Relaxed structures: In0.625Ga0.375As/In0.375Al0.5Ga0.125As on InP(110)

Each layer is strained to the substrate's lattice, and an alloy is one quasirandom cell.

A superlattice of the two layers (Al16As64Ga16In32), relaxed in r2SCAN:
128
Lattice="8.3226 0 0 0 11.77 0 0 0 33.1705" pbc="T T T"
As 2.182 4.372 0.928
As 6.138 4.372 0.926
In 0.001 0.036 0.969
In 4.161 0.037 1.029
Ga 4.161 5.845 0.982
In 8.321 5.849 1.036
As 2.087 10.236 0.968
As 6.236 10.236 0.97
As -0.001 1.472 3.149
As 4.159 7.143 3.097
In 2.12 8.77 3.148
In 6.2 8.769 3.148
In 2.119 2.994 3.17
In 6.204 2.996 3.171
As -0.001 7.264 3.24
As 4.162 1.362 3.302
As 2.077 4.608 5.245
As 6.244 4.609 5.246
Ga 4.16 5.943 5.257
Ga -0.001 5.965 5.293
As 2.185 10.235 5.332
As 6.136 10.234 5.332
Ga 4.161 11.689 5.3
In 8.321 11.698 5.26
As 4.16 1.378 7.259
As 8.322 1.5 7.33
In 2.12 2.991 7.294
In 6.201 2.991 7.294
As 4.16 7.34 7.33
As 8.321 7.453 7.256
Ga 2.117 8.773 7.316
Ga 6.203 8.772 7.316
As 2.189 4.477 9.433
As 6.132 4.477 9.433
Ga 4.16 5.915 9.391
In 8.322 5.924 9.414
As 2.079 10.139 9.363
As 6.241 10.139 9.362
In 8.322 11.711 9.408
In 4.16 11.709 9.455
As 8.322 1.471 11.533
As 4.16 7.165 11.519
In 2.12 2.993 11.598
In 6.201 2.992 11.599
In 2.116 8.767 11.598
In 6.204 8.767 11.597
As 4.16 1.346 11.703
As 8.322 7.266 11.665
Ga 4.161 5.919 13.642
As 2.083 4.57 13.704
As 6.238 4.57 13.705
Ga 8.322 5.938 13.706
As 2.177 10.284 13.746
As 6.143 10.284 13.743
Ga 4.16 11.722 13.743
In 8.322 11.737 13.668
As 4.161 7.418 15.614
As 8.322 7.495 15.623
Ga 2.118 8.821 15.723
Ga 6.203 8.823 15.72
As 4.159 1.294 15.801
As 8.321 1.457 15.79
In 2.123 2.944 15.759
In 6.197 2.945 15.761
In 0.002 6.014 17.796
In 4.161 6.012 17.849
As 6.136 10.144 17.826
As 2.183 10.15 17.825
Al 4.163 11.624 17.811
As 2.085 4.454 17.879
As 6.239 4.455 17.881
In 8.319 11.626 17.851
As 4.162 1.232 19.861
As 0 7.57 19.907
As -0.001 1.351 20
In 2.119 2.875 19.951
In 6.204 2.878 19.955
As 4.166 7.465 20.047
Ga 2.114 8.883 19.961
Al 6.215 8.883 19.959
In 0.001 5.92 21.956
Al 4.16 5.932 21.992
As 2.083 10.356 21.978
As 6.244 10.354 21.971
Al 0.002 11.741 21.996
Al 4.163 11.73 21.966
As 2.192 4.444 22.051
As 6.129 4.447 22.059
As -0.001 1.554 23.892
As 4.163 7.479 23.898
As 4.169 1.441 23.974
Ga 2.117 2.902 23.97
Al 6.213 2.907 23.972
As -0.001 7.589 23.974
Al 2.11 8.875 23.959
Al 6.213 8.88 23.958
As 2.082 4.346 25.954
As 6.244 4.346 25.952
In 0.002 5.943 26.005
In 4.163 5.941 26.036
As 2.189 10.235 26.011
As 6.131 10.231 26.016
In -0.001 11.716 25.993
Al 4.161 11.714 25.976
As 4.162 1.25 28.051
In 2.116 2.879 28.113
In 6.207 2.885 28.115
As 0 7.568 28.074
Ga 2.114 8.895 28.108
Al 6.214 8.897 28.109
As 8.322 1.356 28.192
As 4.167 7.457 28.214
In 0.001 5.959 30.145
Al 4.162 11.709 30.122
As 2.185 4.493 30.179
As 6.136 4.494 30.186
Al 4.161 5.965 30.193
As 2.086 10.32 30.157
As 6.239 10.32 30.154
Al 0.002 11.724 30.177
As 4.168 1.534 32.021
As 0.001 1.609 32.026
Ga 2.122 2.955 32.089
Al 6.208 2.957 32.092
Al 2.11 8.833 32.142
Al 6.212 8.837 32.142
As 4.162 7.402 32.202
As -0.001 7.555 32.213
